Relaxed structures: ZnAs2

Films of ZnAs2 with (001) faces were cut to different thicknesses. Each has the bulk's composition, and bare surfaces. The in-plane lattice was held at the bulk's, and all atoms relaxed.

The (001) surface of ZnAs2 (P43212), 4.8 Å film, relaxed in HSE06:
6
Lattice="5.3985 0 0 0 5.3985 0 0 0 15.8452" pbc="T T F"
As 1.658 4.292 6.379
Zn 3.318 0.589 6.94
As 2.742 2.772 7.895
As 0.042 5.325 7.95
Zn 0.619 2.11 8.905
As 4.358 3.806 9.467

The (001) surface of ZnAs2 (P43212), 4.8 Å film, relaxed in PBEsol:
6
Lattice="5.3476 0 0 0 5.3476 0 0 0 15.8452" pbc="T T F"
As 1.644 4.233 6.361
Zn 3.278 0.553 6.963
As 2.724 2.727 7.894
As 0.05 5.295 7.951
Zn 0.604 2.121 8.882
As 4.317 3.789 9.484

The (001) surface of ZnAs2 (P43212), 4.8 Å film, relaxed in r2SCAN:
6
Lattice="5.3752 0 0 0 5.3752 0 0 0 15.8452" pbc="T T F"
As 1.657 4.272 6.372
Zn 3.3 0.577 6.953
As 2.727 2.747 7.892
As 0.04 5.316 7.953
Zn 0.612 2.111 8.892
As 4.345 3.791 9.473

The (001) surface of ZnAs2 (P43212), 14.5 Å film, relaxed in HSE06:
18
Lattice="5.3985 0 0 0 5.3985 0 0 0 25.4952" pbc="T T F"
As 1.537 4.346 6.33
Zn 3.216 0.634 6.879
As 2.558 2.781 7.843
As 5.355 0.018 7.89
As 4.377 3.682 9.227
Zn 0.753 1.93 9.312
Zn 3.515 4.682 11.311
As 1.756 1.059 11.393
As 5.385 0.142 12.729
As 2.713 2.842 12.766
As 0.943 3.758 14.103
Zn 4.583 1.982 14.185
Zn 1.946 4.629 16.183
As 3.721 0.983 16.268
As 2.743 2.718 17.605
As 0.142 0.082 17.652
Zn 4.881 3.334 18.616
As 1.162 1.647 19.165

The (001) surface of ZnAs2 (P43212), 14.5 Å film, relaxed in PBEsol:
18
Lattice="5.3476 0 0 0 5.3476 0 0 0 25.4952" pbc="T T F"
As 1.508 4.297 6.365
Zn 3.164 0.604 6.954
As 5.298 0.041 7.943
As 2.52 2.736 7.892
As 4.34 3.643 9.291
Zn 0.74 1.919 9.352
Zn 3.479 4.65 11.325
As 1.75 1.047 11.381
As 5.311 0.157 12.729
As 2.71 2.831 12.766
As 0.924 3.721 14.114
Zn 4.542 1.976 14.171
Zn 1.934 4.592 16.144
As 3.681 0.969 16.204
As 0.154 0.062 17.603
As 2.723 2.715 17.552
Zn 4.858 3.277 18.542
As 1.166 1.623 19.13

The (001) surface of ZnAs2 (P43212), 14.5 Å film, relaxed in r2SCAN:
18
Lattice="5.3752 0 0 0 5.3752 0 0 0 25.4952" pbc="T T F"
As 1.526 4.328 6.36
Zn 3.19 0.622 6.928
As 5.32 0.031 7.927
As 2.539 2.757 7.873
Zn 0.746 1.926 9.332
As 4.36 3.663 9.272
Zn 3.496 4.665 11.327
As 1.754 1.051 11.383
As 5.352 0.149 12.726
As 2.711 2.836 12.769
As 0.934 3.739 14.113
Zn 4.567 1.977 14.168
As 3.703 0.975 16.223
Zn 1.942 4.613 16.163
As 0.148 0.069 17.622
As 2.743 2.719 17.568
Zn 4.873 3.309 18.567
As 1.161 1.64 19.135

The (001) surface of ZnAs2 (P43212), 19.3 Å film, relaxed in HSE06:
24
Lattice="5.3985 0 0 0 5.3985 0 0 0 30.3202" pbc="T T F"
As 1.568 4.333 6.304
Zn 3.247 0.621 6.853
As 2.589 2.768 7.817
As 5.386 0.005 7.865
As 4.407 3.669 9.201
Zn 0.784 1.917 9.286
Zn 3.546 4.67 11.284
As 1.789 1.048 11.367
As 0.018 0.131 12.702
As 2.744 2.83 12.742
As 0.974 3.749 14.077
Zn 4.617 1.971 14.159
As 3.749 0.974 16.244
Zn 1.971 4.617 16.161
As 0.131 0.018 17.619
As 2.83 2.744 17.578
As 1.048 1.789 18.953
Zn 4.67 3.546 19.036
Zn 1.917 0.784 21.034
As 3.669 4.407 21.119
As 2.768 2.589 22.503
As 0.005 5.386 22.456
Zn 0.621 3.247 23.468
As 4.333 1.568 24.017

The (001) surface of ZnAs2 (P43212), 19.3 Å film, relaxed in PBEsol:
24
Lattice="5.3476 0 0 0 5.3476 0 0 0 30.3202" pbc="T T F"
As 1.543 4.282 6.365
Zn 3.199 0.588 6.954
As 5.334 0.025 7.945
As 2.555 2.72 7.892
As 4.375 3.626 9.292
Zn 0.776 1.903 9.352
Zn 3.514 4.636 11.325
As 1.787 1.035 11.382
As 5.346 0.146 12.727
As 2.746 2.819 12.77
As 0.959 3.712 14.115
Zn 4.582 1.963 14.171
Zn 1.963 4.582 16.149
As 3.712 0.959 16.205
As 2.819 2.746 17.55
As 0.146 5.346 17.593
As 1.035 1.787 18.938
Zn 4.636 3.514 18.996
Zn 1.903 0.776 20.968
As 3.626 4.375 21.028
As 2.72 2.555 22.428
As 0.025 5.334 22.376
Zn 0.588 3.199 23.366
As 4.282 1.543 23.955

The (001) surface of ZnAs2 (P43212), 19.3 Å film, relaxed in r2SCAN:
24
Lattice="5.3752 0 0 0 5.3752 0 0 0 30.3202" pbc="T T F"
As 1.562 4.315 6.353
Zn 3.225 0.608 6.921
As 5.356 0.018 7.92
As 2.575 2.744 7.866
Zn 0.781 1.913 9.324
As 4.395 3.65 9.266
Zn 3.529 4.652 11.319
As 1.788 1.04 11.376
As 0.008 0.138 12.717
As 2.743 2.825 12.763
As 0.965 3.73 14.105
Zn 4.601 1.966 14.161
As 3.73 0.965 16.216
Zn 1.966 4.601 16.16
As 0.138 0.008 17.604
As 2.825 2.743 17.557
As 1.04 1.788 18.945
Zn 4.652 3.529 19.001
Zn 1.913 0.781 20.996
As 3.65 4.395 21.054
As 0.018 5.356 22.4
As 2.744 2.575 22.455
Zn 0.608 3.225 23.399
As 4.315 1.562 23.967
